Relaxed crystal structures

La2MgCu2 (P4/mbm), relaxed in r2SCAN:
{"group": "P4/mbm", "cell": {"a": 7.984, "c": 3.87}, "sites": [["La", "4g", 0.1725, 0.6725, 0], ["Mg", "2b", 0, 0, 0.5], ["Cu", "4h", 0.3816, 0.8816, 0.5]]}
